Relaxed structures from a DFT study of Zr(NEt2)4 adsorbed on α-cristobalite SiO2(101) with 4.9 single silanols per nm²

They can include metastable forms and reference structures, such as a clean host or a free molecule. Learned potentials proposed many of the starting structures, and made any amorphous part.

A slab (C16H56N4O64Si32Zr), relaxed in r2SCAN+rVV10 with the first 40 atoms held:
173
Lattice="12.8567 0 0 -2.0524 12.6918 0 0 0 32" pbc="T T F"
H 7.08 2.814 5
H 3.353 5.987 5
H -0.375 9.16 5
H 8.755 12.333 5
H 1.73 0.184 5.474
H 10.859 3.357 5.474
H 7.132 6.53 5.474
H 3.405 9.703 5.474
O 5.86 1.102 6.332
O 2.133 4.275 6.332
O 11.262 7.448 6.332
O 7.535 10.621 6.332
Si 6.589 2.542 6.355
Si 2.862 5.715 6.355
Si -0.866 8.888 6.355
Si 8.264 12.061 6.355
Si 2.254 0.294 6.843
O 9.267 0.518 6.773
Si 11.383 3.467 6.843
O 5.539 3.691 6.773
Si 7.656 6.64 6.843
O 1.812 6.864 6.773
Si 3.929 9.813 6.843
O 10.941 10.037 6.773
O 0 2.816 6.898
O 9.129 5.989 6.898
O 5.402 9.162 6.898
O 1.675 12.335 6.898
Si 5.232 0.017 7.345
O 2.383 1.84 7.29
Si 1.505 3.19 7.345
O 11.512 5.013 7.29
Si 10.634 6.363 7.345
O 7.785 8.186 7.29
Si 6.907 9.536 7.345
O 4.058 11.358 7.29
O 7.806 2.577 7.414
O 4.078 5.75 7.414
O 0.351 8.923 7.414
O 9.48 12.096 7.414
Si 9.108 1.721 7.849
Si 10.778 11.239 7.848
O 10.408 2.679 7.862
Si 5.377 4.888 7.851
O 6.678 5.846 7.864
Si 1.651 8.065 7.857
O 2.954 9.019 7.863
O -0.775 12.191 7.865
O 5.238 0.651 8.831
O 1.531 3.863 8.805
O 10.668 7.009 8.822
O 6.911 10.162 8.834
O 8.944 1.153 9.349
O 5.191 4.273 9.336
O 10.559 10.664 9.341
O 1.462 7.51 9.365
O 0.102 2.169 10.2
Si 0.861 3.599 10.239
O 9.167 5.384 10.229
Si 4.598 0.403 10.292
Si 9.986 6.78 10.259
O 5.454 8.561 10.321
Si 6.26 9.966 10.298
O 1.782 11.667 10.27
O 3.572 1.606 10.643
O -0.179 4.785 10.584
O 8.993 8.005 10.593
O 5.29 11.205 10.635
Si 9.425 1.399 10.876
Si 5.667 4.51 10.865
Si 1.926 7.702 10.909
Si 11.067 10.877 10.861
O 10.893 0.785 11.148
O 7.141 3.909 11.138
O -0.33 10.234 11.066
O 9.554 2.974 11.221
O 5.779 6.085 11.174
O 3.396 7.084 11.151
O -1.652 12.444 11.232
O 2.014 9.253 11.341
O 5.769 0.445 11.404
Si 12.447 1.141 11.351
O 2.028 3.631 11.352
Si 8.681 4.322 11.358
O 11.137 6.77 11.399
Si 4.947 7.452 11.393
O 7.441 9.968 11.405
Si 1.201 10.653 11.398
Si -0.398 5.899 11.74
O 8.367 0.66 11.835
Si 3.334 2.762 11.752
O 4.624 3.738 11.84
O 0.875 6.887 11.84
Si 8.761 9.112 11.753
O 10.024 10.123 11.846
Si 5.064 12.323 11.792
O -0.145 1.842 12.805
O 8.902 4.998 12.83
O 1.403 11.42 12.798
O 5.163 7.979 12.91
H 0.789 1.87 13.07
O 2.88 2.143 13.181
H -0.421 4.246 13.245
H 9.814 4.973 13.153
O -0.738 5.153 13.152
H 6.056 8.235 13.171
O 8.469 8.374 13.175
O 4.96 11.639 13.243
H 8.729 7.448 13.25
H 5.656 1.581 13.563
H 0.154 8.906 13.67
H 0.939 11.205 13.656
H 3.436 1.617 13.784
H -1.345 11.597 13.773
H 4.148 11.627 13.769
H 11.324 9.352 13.956
H 6.819 2.675 14.301
H 4.098 9.538 14.271
C -0.626 8.974 14.431
H 2.37 9.656 14.433
H 1.427 0.317 14.496
C 6.089 1.891 14.515
C -0.997 12.008 14.73
H -0.83 7.959 14.781
H 6.627 1.036 14.926
H 4.539 3.281 14.988
C 3.297 9.623 15.012
H 3.108 7.492 15.235
N 0.14 11.234 15.238
H 12 0.132 15.276
H 2.149 2.395 15.463
C 5.021 2.412 15.457
C -0.19 9.851 15.6
H 5.508 11.14 15.611
C 10.673 12.114 15.678
N 4.001 1.41 15.776
N 3.427 10.887 15.75
H 10.162 11.158 15.799
C 3.301 8.36 15.869
H 0.702 9.399 16.05
Zr 1.793 12.071 16.224
C 2.754 2.001 16.291
H 5.49 2.787 16.378
H 4.265 8.196 16.354
H -0.964 9.831 16.379
C 4.737 11.026 16.386
H 2.535 8.396 16.649
H 2.143 1.191 16.736
H -1.867 12.457 16.667
H 6.527 0.44 16.895
H 3.359 3.997 16.882
H 4.991 10.113 16.94
C 2.91 3.11 17.328
C 4.802 12.195 17.358
H 1.927 3.394 17.708
H 5.829 12.35 17.694
H 0.855 9.85 18.096
H 3.526 2.806 18.174
H 4.18 12.015 18.236
N 1.505 11.826 18.26
H 3.28 9.726 18.647
H 4.273 1.025 18.759
C 1.276 10.515 18.856
H 1.791 1.08 19.133
C 3.762 0.187 19.244
C 2.533 9.863 19.43
H 0.506 10.58 19.639
C 2.472 0.687 19.89
H 2.297 8.884 19.855
H 2.398 12.54 20.033
H 2.976 10.466 20.223
H -0.096 12.576 20.417
H 2.678 1.481 20.612

A slab (C16H56N4O64Si32Zr), relaxed in r2SCAN+rVV10 with the first 40 atoms held:
173
Lattice="12.8567 0 0 -2.0524 12.6918 0 0 0 32" pbc="T T F"
H 7.08 2.814 5
H 3.353 5.987 5
H -0.375 9.16 5
H 8.755 12.333 5
H 1.73 0.184 5.474
H 10.859 3.357 5.474
H 7.132 6.53 5.474
H 3.405 9.703 5.474
O 5.86 1.102 6.332
O 2.133 4.275 6.332
O 11.262 7.448 6.332
O 7.535 10.621 6.332
Si 6.589 2.542 6.355
Si 2.862 5.715 6.355
Si -0.866 8.888 6.355
Si 8.264 12.061 6.355
Si 2.254 0.294 6.843
O 9.267 0.518 6.773
Si 11.383 3.467 6.843
O 5.539 3.691 6.773
Si 7.656 6.64 6.843
O 1.812 6.864 6.773
Si 3.929 9.813 6.843
O 10.941 10.037 6.773
O 0 2.816 6.898
O 9.129 5.989 6.898
O 5.402 9.162 6.898
O 1.675 12.335 6.898
Si 5.232 0.017 7.345
O 2.383 1.84 7.29
Si 1.505 3.19 7.345
O 11.512 5.013 7.29
Si 10.634 6.363 7.345
O 7.785 8.186 7.29
Si 6.907 9.536 7.345
O 4.058 11.358 7.29
O 7.806 2.577 7.414
O 4.078 5.75 7.414
O 0.351 8.923 7.414
O 9.48 12.096 7.414
Si 1.646 8.065 7.849
Si 9.104 1.717 7.86
O 10.408 2.671 7.865
Si 5.377 4.894 7.855
O 6.684 5.844 7.864
O 2.953 9.014 7.866
Si 10.783 11.24 7.851
O -0.775 12.197 7.863
O 5.259 0.688 8.804
O 1.536 3.824 8.827
O 10.688 6.987 8.826
O 6.911 10.155 8.838
O 1.397 7.495 9.339
O 8.911 1.16 9.37
O 5.177 4.355 9.368
O 10.616 10.674 9.355
Si 4.603 0.391 10.239
O 0.06 2.161 10.228
O 9.229 5.312 10.237
O 1.806 11.642 10.179
Si 0.864 3.568 10.264
Si 10.012 6.732 10.26
O 5.497 8.477 10.273
Si 6.284 9.894 10.307
O 3.546 1.562 10.592
O -0.147 4.776 10.607
O 8.996 7.944 10.562
O 5.28 11.103 10.68
Si 9.371 1.346 10.915
Si 5.636 4.533 10.911
Si 1.919 7.674 10.859
Si -1.762 10.887 10.888
O 3.382 7.023 11.003
O 7.121 3.942 11.131
O -0.281 10.302 11.145
O 10.853 0.753 11.156
O 5.772 0.429 11.342
O 9.475 2.909 11.322
O 2.06 9.23 11.269
Si 1.28 10.64 11.348
O -1.671 12.452 11.28
Si 12.399 1.133 11.376
O 2.018 3.56 11.4
Si 8.666 4.303 11.381
O 5.718 6.075 11.389
O 11.159 6.75 11.4
Si 4.889 7.473 11.396
O 7.48 9.889 11.398
Si 3.337 2.684 11.741
Si 8.818 9.047 11.738
O 4.61 3.677 11.829
Si -0.376 5.893 11.758
O 0.889 6.898 11.844
O 10.054 10.088 11.827
Si 5.004 12.241 11.803
O 8.344 0.543 11.876
O -0.227 1.838 12.835
O 8.856 5.029 12.836
O 5.01 8.281 12.779
O 1.559 11.368 12.783
H 8.557 7.334 13.128
H 2.494 11.375 13.059
H 3.314 1.036 13.245
H 0.682 1.797 13.163
O 3.008 1.948 13.159
H 9.765 5.056 13.166
O -0.7 5.157 13.176
O 8.713 8.286 13.167
O 4.522 11.608 13.2
H -0.423 4.237 13.258
H 4.195 5.482 13.622
H 4.88 7.926 13.694
H 2.892 6.673 13.795
H 7.076 10.089 13.846
H 5.057 11.299 13.999
H 7.342 11.81 14.014
H 6.412 6.397 14.154
C 3.438 5.876 14.302
H 0.933 9.106 14.346
H 2.731 5.066 14.502
H 8.071 0.955 14.606
C 7.22 10.879 14.587
H 3.272 9.64 14.729
H 9.357 10.583 14.702
H 7.044 7.824 14.914
H 6.423 0.61 15.135
C 6.419 6.94 15.112
H 2.282 10.969 15.306
N 5.068 7.419 15.445
C 1.316 9.043 15.366
C 8.496 10.602 15.373
N 5.992 10.946 15.396
C 7.452 0.728 15.476
C 2.552 9.923 15.521
C 4.056 6.37 15.604
H 1.547 7.999 15.585
H 8.107 5.808 15.817
H 8.445 9.627 15.866
H 0.52 9.364 16.04
H 4.482 5.513 16.141
H 8.682 11.362 16.135
H 7.496 1.586 16.15
C 7.109 6.081 16.167
H 3.263 6.761 16.249
C 5.894 12.174 16.206
H 6.57 5.152 16.357
Zr 5.13 9.281 16.419
H 6.869 12.402 16.657
N 3.213 9.843 16.822
H 5.214 11.982 17.049
H 7.21 6.625 17.109
H 1.876 11.247 17.584
C 2.392 10.329 17.911
H 4.934 6.448 18.04
H 7.06 10.82 17.963
N 6.046 9.02 18.248
H 8.793 8.988 18.162
H 1.596 9.609 18.153
H 3.757 7.599 18.682
C 6.979 10.037 18.72
C 4.679 7.055 18.907
C 8.384 9.52 19.023
H 3.958 11.38 18.976
C 3.188 10.63 19.169
C 5.81 8.003 19.259
H 9.048 10.354 19.256
H 6.719 7.411 19.441
H 3.685 9.737 19.549
H 6.571 10.519 19.624
H 4.478 6.38 19.74
H 8.391 8.843 19.878
H 2.527 11.012 19.949
H 5.586 8.505 20.216

A slab (C16H56N4O64Si32Zr), relaxed in r2SCAN+rVV10 with the first 40 atoms held:
173
Lattice="12.8567 0 0 -2.0524 12.6918 0 0 0 32" pbc="T T F"
H 7.08 2.814 5
H 3.353 5.987 5
H -0.375 9.16 5
H 8.755 12.333 5
H 1.73 0.184 5.474
H 10.859 3.357 5.474
H 7.132 6.53 5.474
H 3.405 9.703 5.474
O 5.86 1.102 6.332
O 2.133 4.275 6.332
O 11.262 7.448 6.332
O 7.535 10.621 6.332
Si 6.589 2.542 6.355
Si 2.862 5.715 6.355
Si -0.866 8.888 6.355
Si 8.264 12.061 6.355
Si 2.254 0.294 6.843
O 9.267 0.518 6.773
Si 11.383 3.467 6.843
O 5.539 3.691 6.773
Si 7.656 6.64 6.843
O 1.812 6.864 6.773
Si 3.929 9.813 6.843
O 10.941 10.037 6.773
O 0 2.816 6.898
O 9.129 5.989 6.898
O 5.402 9.162 6.898
O 1.675 12.335 6.898
Si 5.232 0.017 7.345
O 2.383 1.84 7.29
Si 1.505 3.19 7.345
O 11.512 5.013 7.29
Si 10.634 6.363 7.345
O 7.785 8.186 7.29
Si 6.907 9.536 7.345
O 4.058 11.358 7.29
O 7.806 2.577 7.414
O 4.078 5.75 7.414
O 0.351 8.923 7.414
O 9.48 12.096 7.414
Si 1.647 8.065 7.85
Si 10.783 11.24 7.849
Si 9.104 1.718 7.858
O 10.408 2.672 7.864
Si 5.377 4.893 7.855
O 6.682 5.846 7.864
O 2.953 9.016 7.865
O -0.775 12.197 7.863
O 5.267 0.688 8.804
O 1.535 3.825 8.827
O 10.675 6.991 8.827
O 6.896 10.138 8.847
O 1.408 7.494 9.341
O 10.608 10.671 9.349
O 8.917 1.155 9.366
O 5.182 4.337 9.36
Si 4.592 0.396 10.23
O 0.037 2.183 10.23
O 9.197 5.335 10.238
O 1.792 11.65 10.159
Si 0.857 3.58 10.262
Si 9.996 6.746 10.263
O 5.461 8.49 10.322
Si 6.27 9.892 10.319
O 3.531 1.566 10.573
O -0.141 4.801 10.6
O 8.994 7.966 10.58
O 5.282 11.119 10.688
Si 9.375 1.359 10.909
Si 5.635 4.518 10.905
Si 1.915 7.686 10.866
Si 11.088 10.9 10.878
O 3.366 7.018 11.045
O 7.118 3.927 11.14
O -0.293 10.301 11.132
O 10.849 0.753 11.166
O 9.491 2.926 11.292
O 2.059 9.251 11.25
Si 1.265 10.653 11.33
O -1.663 12.468 11.251
O 5.748 0.429 11.351
Si 12.397 1.141 11.375
O 2.009 3.563 11.4
Si 8.661 4.308 11.378
O 5.714 6.061 11.365
O 11.142 6.751 11.403
Si 4.881 7.453 11.432
O 7.463 9.89 11.41
Si 3.325 2.68 11.731
O 4.605 3.662 11.817
Si -0.383 5.908 11.757
O 0.868 6.929 11.847
Si 8.814 9.071 11.755
O 10.04 10.124 11.824
Si 5.002 12.269 11.794
O 8.329 0.579 11.868
O -0.219 1.832 12.837
O 8.863 5.018 12.838
O 1.519 11.406 12.76
O 5.007 8.187 12.852
O 2.994 1.933 13.144
H 2.443 11.409 13.062
H 3.287 1.015 13.219
H 0.692 1.79 13.159
H 9.772 5.034 13.167
O -0.7 5.166 13.173
H 8.601 7.376 13.17
O 8.73 8.331 13.196
O 4.531 11.66 13.215
H -0.402 4.253 13.264
H 7.346 11.025 13.483
H 4.915 7.746 13.749
H 3.252 5.885 13.801
H 1.387 8.877 13.821
H 5.062 11.186 13.894
H 4.586 4.768 14.1
H 2.99 9.496 14.173
H 6.408 5.915 14.309
H 8.86 10.932 14.379
C 7.817 11.25 14.439
C 3.745 5.28 14.567
H 7.009 7.528 14.572
H 2.571 7.818 14.56
C 2.194 8.841 14.551
H 7.805 12.331 14.583
H 3.041 4.512 14.894
C 6.476 6.712 15.062
H 7.761 0.177 15.212
N 5.136 7.207 15.405
H 7.249 9.443 15.431
C 7.117 10.528 15.582
N 5.683 10.816 15.721
H 3.318 12.165 15.659
C 4.197 6.129 15.752
H 1.189 10.248 15.828
H 8.271 5.844 15.89
C 1.692 9.27 15.915
C 5.441 12.218 16.055
C 7.306 6.218 16.242
H 3.314 6.577 16.227
H 0.92 8.558 16.238
Zr 4.746 9.062 16.388
C 4.001 12.491 16.446
H 4.636 5.468 16.513
H 7.636 10.775 16.522
H 5.904 0.868 16.604
H 6.815 5.403 16.777
N 2.766 9.361 16.89
H 6.111 12.51 16.881
H 7.489 7.029 16.951
H 3.729 11.966 17.364
H 1.698 10.711 18.09
N 5.594 8.904 18.239
C 2.288 9.785 18.198
H 4.713 7.023 18.326
H 8.329 9.166 18.319
H 0.507 8.539 18.401
H 6.409 10.801 18.361
H 3.153 10.036 18.818
C 5.395 7.635 18.932
C 1.442 8.741 18.925
H 6.331 7.06 18.983
H 1.99 7.801 19.013
C 6.388 9.885 18.958
C 7.819 9.439 19.245
H 8.381 10.244 19.724
H 7.847 8.575 19.911
H 1.189 9.087 19.93
H 5.899 10.156 19.905
C 4.817 7.763 20.339
H 3.905 8.361 20.338
H 4.577 6.774 20.734
H 5.527 8.227 21.024

A slab (C16H56N4O64Si32Zr), relaxed in r2SCAN+rVV10 with the first 40 atoms held:
173
Lattice="12.8567 0 0 -2.0524 12.6918 0 0 0 32" pbc="T T F"
H 7.08 2.814 5
H 3.353 5.987 5
H -0.375 9.16 5
H 8.755 12.333 5
H 1.73 0.184 5.474
H 10.859 3.357 5.474
H 7.132 6.53 5.474
H 3.405 9.703 5.474
O 5.86 1.102 6.332
O 2.133 4.275 6.332
O 11.262 7.448 6.332
O 7.535 10.621 6.332
Si 6.589 2.542 6.355
Si 2.862 5.715 6.355
Si -0.866 8.888 6.355
Si 8.264 12.061 6.355
Si 2.254 0.294 6.843
O 9.267 0.518 6.773
Si 11.383 3.467 6.843
O 5.539 3.691 6.773
Si 7.656 6.64 6.843
O 1.812 6.864 6.773
Si 3.929 9.813 6.843
O 10.941 10.037 6.773
O 0 2.816 6.898
O 9.129 5.989 6.898
O 5.402 9.162 6.898
O 1.675 12.335 6.898
Si 5.232 0.017 7.345
O 2.383 1.84 7.29
Si 1.505 3.19 7.345
O 11.512 5.013 7.29
Si 10.634 6.363 7.345
O 7.785 8.186 7.29
Si 6.907 9.536 7.345
O 4.058 11.358 7.29
O 7.806 2.577 7.414
O 4.078 5.75 7.414
O 0.351 8.923 7.414
O 9.48 12.096 7.414
Si 5.377 4.888 7.847
Si 10.774 11.239 7.843
Si 9.109 1.72 7.854
O 10.409 2.678 7.862
O 6.677 5.847 7.864
Si 1.652 8.066 7.855
O 2.952 9.022 7.864
O -0.774 12.187 7.867
O 1.513 3.853 8.808
O 10.694 7.017 8.813
O 6.877 10.183 8.833
O 5.281 0.608 8.852
O 5.188 4.257 9.323
O 10.51 10.658 9.323
O 8.949 1.165 9.361
O 1.48 7.499 9.363
O 9.209 5.322 10.148
O 0.145 2.117 10.229
Si 0.862 3.571 10.248
Si 9.991 6.738 10.228
Si 4.647 0.387 10.322
O 5.434 8.56 10.28
Si 6.245 9.969 10.308
O 1.756 11.688 10.301
O 8.949 7.924 10.543
O 3.634 1.622 10.609
O -0.195 4.739 10.606
Si 5.681 4.502 10.844
Si 11.047 10.815 10.836
O 5.278 11.171 10.754
Si 9.42 1.39 10.896
Si 1.93 7.681 10.909
O -0.334 10.181 10.939
O 7.158 3.908 11.105
O 5.799 6.083 11.123
O 10.893 0.773 11.156
O 3.405 7.088 11.186
O 9.565 2.962 11.261
O 2.055 3.651 11.332
Si 8.7 4.318 11.321
O 2.016 9.238 11.34
O -1.681 12.368 11.267
Si 12.455 1.093 11.372
O 11.13 6.747 11.379
Si 4.968 7.444 11.357
O 7.456 9.927 11.386
Si 1.165 10.613 11.352
O 5.76 0.388 11.492
Si 3.354 2.769 11.713
Si -0.409 5.878 11.738
Si 8.751 9.028 11.71
O 4.636 3.755 11.832
O 0.87 6.865 11.826
O 10.048 9.989 11.806
O 8.36 0.663 11.852
Si 5.074 12.289 11.941
O 8.919 5.097 12.746
O -0.126 1.785 12.826
O 1.214 11.317 12.819
O 5.288 7.969 12.864
H 0.806 1.798 13.098
O 2.893 2.088 13.118
H 9.81 5.014 13.117
H 6.233 7.991 13.078
O 8.419 8.252 13.109
O -0.759 5.168 13.165
H 8.708 7.33 13.164
H -0.412 4.28 13.307
H 3.385 1.319 13.427
O 4.999 11.665 13.401
H 1.494 10.772 13.558
H 7.846 12.217 13.614
H 10.243 11.711 13.675
H 7.747 2.951 13.769
H 3.13 9.324 13.755
H 5.516 2.478 14.053
H 5.39 9.664 14.273
H 4.689 0.165 14.361
H 10.776 0.772 14.471
C 8.402 12.414 14.537
H 8.993 2.045 14.616
H 9.398 10.476 14.607
C 9.65 11.538 14.57
C 8.011 2.511 14.744
C 2.934 9.361 14.828
C 5.685 1.979 15.023
H 2.051 8.758 15.047
N 7.045 1.486 15.094
H 2.724 10.399 15.109
C 4.669 0.859 15.211
H 3.659 1.253 15.335
H 4.315 7.794 15.306
N 5.336 9.641 15.291
H 6.601 7.943 15.368
H 7.411 9.512 15.367
H 10.284 11.77 15.427
Zr 5.469 12.168 15.405
H 8.943 4.318 15.508
C 4.136 8.839 15.59
N 7.495 12.218 15.67
H 5.493 2.752 15.785
C 8.13 3.637 15.773
H 7.215 4.228 15.833
C 6.562 8.964 15.774
H 4.892 0.292 16.115
H 11.711 1.079 16.592
H 3.958 8.863 16.665
H 8.334 3.228 16.765
H 8.89 11.414 17.028
C 8.159 12.233 16.967
H 10.189 1.689 17.24
H 3.081 10.602 17.174
C 10.901 0.863 17.292
C 6.654 8.912 17.286
N 4.615 11.987 17.316
H 7.98 0.888 17.596
H 7.635 8.537 17.582
H 5.906 8.245 17.718
H 6.514 9.905 17.713
H 7.417 12.015 17.736
H 5.676 1.858 17.783
C 3.475 11.312 17.902
H 2.65 12.02 18.088
C 7.201 0.362 18.162
H 11.326 0.838 18.297
C 6.197 1.413 18.631
H 5.663 12.633 19.041
H 4.556 9.834 19.07
H 6.72 2.211 19.163
C 3.764 10.571 19.206
H 5.454 0.997 19.314
H 2.866 10.054 19.553
H 4.074 11.257 19.996

A slab (C16H56N4O64Si32Zr), relaxed in r2SCAN+rVV10 with the first 40 atoms held:
173
Lattice="12.8567 0 0 -2.0524 12.6918 0 0 0 32" pbc="T T F"
H 7.08 2.814 5
H 3.353 5.987 5
H -0.375 9.16 5
H 8.755 12.333 5
H 1.73 0.184 5.474
H 10.859 3.357 5.474
H 7.132 6.53 5.474
H 3.405 9.703 5.474
O 5.86 1.102 6.332
O 2.133 4.275 6.332
O 11.262 7.448 6.332
O 7.535 10.621 6.332
Si 6.589 2.542 6.355
Si 2.862 5.715 6.355
Si -0.866 8.888 6.355
Si 8.264 12.061 6.355
Si 2.254 0.294 6.843
O 9.267 0.518 6.773
Si 11.383 3.467 6.843
O 5.539 3.691 6.773
Si 7.656 6.64 6.843
O 1.812 6.864 6.773
Si 3.929 9.813 6.843
O 10.941 10.037 6.773
O 0 2.816 6.898
O 9.129 5.989 6.898
O 5.402 9.162 6.898
O 1.675 12.335 6.898
Si 5.232 0.017 7.345
O 2.383 1.84 7.29
Si 1.505 3.19 7.345
O 11.512 5.013 7.29
Si 10.634 6.363 7.345
O 7.785 8.186 7.29
Si 6.907 9.536 7.345
O 4.058 11.358 7.29
O 7.806 2.577 7.414
O 4.078 5.75 7.414
O 0.351 8.923 7.414
O 9.48 12.096 7.414
Si 5.378 4.888 7.848
Si 10.774 11.237 7.843
Si 9.107 1.72 7.85
O 10.41 2.675 7.864
O 6.678 5.847 7.864
Si 1.652 8.065 7.855
O 2.952 9.022 7.863
O -0.776 12.189 7.868
O 1.497 3.85 8.809
O 10.7 7.022 8.811
O 6.9 10.186 8.829
O 5.261 0.616 8.855
O 5.202 4.262 9.329
O 10.514 10.647 9.321
O 8.93 1.16 9.351
O 1.489 7.488 9.358
O 9.26 5.308 10.159
Si 10.012 6.739 10.232
Si 4.643 0.396 10.337
O 0.164 2.147 10.307
Si 0.886 3.6 10.27
O 5.457 8.555 10.261
Si 6.264 9.963 10.299
O 1.753 11.699 10.319
O -0.169 4.766 10.633
O 8.954 7.911 10.551
O 3.651 1.636 10.675
O 5.299 11.17 10.727
Si 5.719 4.513 10.843
Si 11.056 10.794 10.833
Si 9.421 1.369 10.879
Si 1.961 7.699 10.895
O -0.331 10.152 10.939
O 10.892 0.721 11.098
O 7.197 3.912 11.09
O 5.838 6.093 11.119
O 3.431 7.09 11.167
O 9.595 2.935 11.258
O 2.102 3.691 11.318
Si 8.741 4.3 11.323
Si 4.992 7.447 11.348
O 2.054 9.261 11.287
O -1.679 12.352 11.258
Si 12.444 1.065 11.358
O 11.152 6.774 11.381
O 7.466 9.92 11.388
Si 1.16 10.609 11.359
O 5.766 0.348 11.5
Si -0.38 5.925 11.748
Si 8.758 9.019 11.714
Si 3.393 2.815 11.759
O 0.903 6.9 11.83
O 10.052 9.985 11.812
O 8.369 0.653 11.85
O 4.691 3.775 11.851
Si 5.093 12.264 11.931
O -0.119 1.746 12.827
O 8.965 5.059 12.757
O 5.306 7.983 12.851
O 1.077 11.209 12.86
H 9.862 4.992 13.116
H 6.249 8.005 13.075
O 8.431 8.253 13.119
O 3.027 2.227 13.225
O -0.742 5.245 13.189
H 8.735 7.339 13.19
H 1.8 11.746 13.197
H 2.092 1.997 13.308
H -0.234 4.47 13.445
O 5.038 11.617 13.38
H 12.341 1.289 13.578
H 7.824 12.193 13.619
H 5.487 1.895 13.659
H 7.573 2.95 13.733
H 10.226 11.716 13.663
H 3.064 9.261 13.85
H 5.323 9.651 14.29
H 10.687 0.836 14.402
C 8.378 12.457 14.526
C 9.661 11.631 14.591
H 3 12.262 14.589
H 3.686 0.667 14.746
C 5.593 1.671 14.73
H 8.874 2.226 14.669
C 7.831 2.558 14.73
H 9.438 10.571 14.729
C 2.902 9.187 14.927
N 6.99 1.42 15.037
C 4.703 0.487 15.086
H 2.092 8.476 15.096
H 5.208 2.557 15.259
H 4.413 7.711 15.301
N 5.304 9.617 15.309
H 7.388 9.574 15.274
H 2.565 10.161 15.286
H 6.645 7.977 15.364
H 10.312 11.946 15.409
Zr 5.466 12.144 15.408
H 8.382 4.528 15.455
C 4.165 8.73 15.625
C 7.736 3.697 15.746
C 6.583 9.008 15.743
N 7.496 12.294 15.672
H 6.717 4.082 15.82
H 4.683 0.297 16.158
H 11.664 1.296 16.506
H 8.036 3.354 16.739
H 4.03 8.7 16.708
C 8.163 12.419 16.963
H 10.107 1.888 17.092
H 8.927 11.637 17.076
C 10.849 1.094 17.205
C 6.76 9.01 17.248
H 3.377 10.446 17.299
N 4.698 12.032 17.352
H 5.591 1.892 17.534
H 7.758 8.651 17.504
H 7.92 1.05 17.571
H 6.635 10.018 17.645
H 6.038 8.358 17.744
H 7.426 12.222 17.744
C 3.639 11.262 17.971
C 7.148 0.512 18.132
H 2.718 11.861 18.073
H 11.262 1.148 18.214
C 6.038 1.51 18.453
H 6.449 2.357 19.006
H 7.636 0.199 19.07
H 5.252 1.067 19.066
H 4.893 10.087 19.298
C 3.98 10.683 19.343
H 3.167 10.045 19.695
H 4.127 11.468 20.087
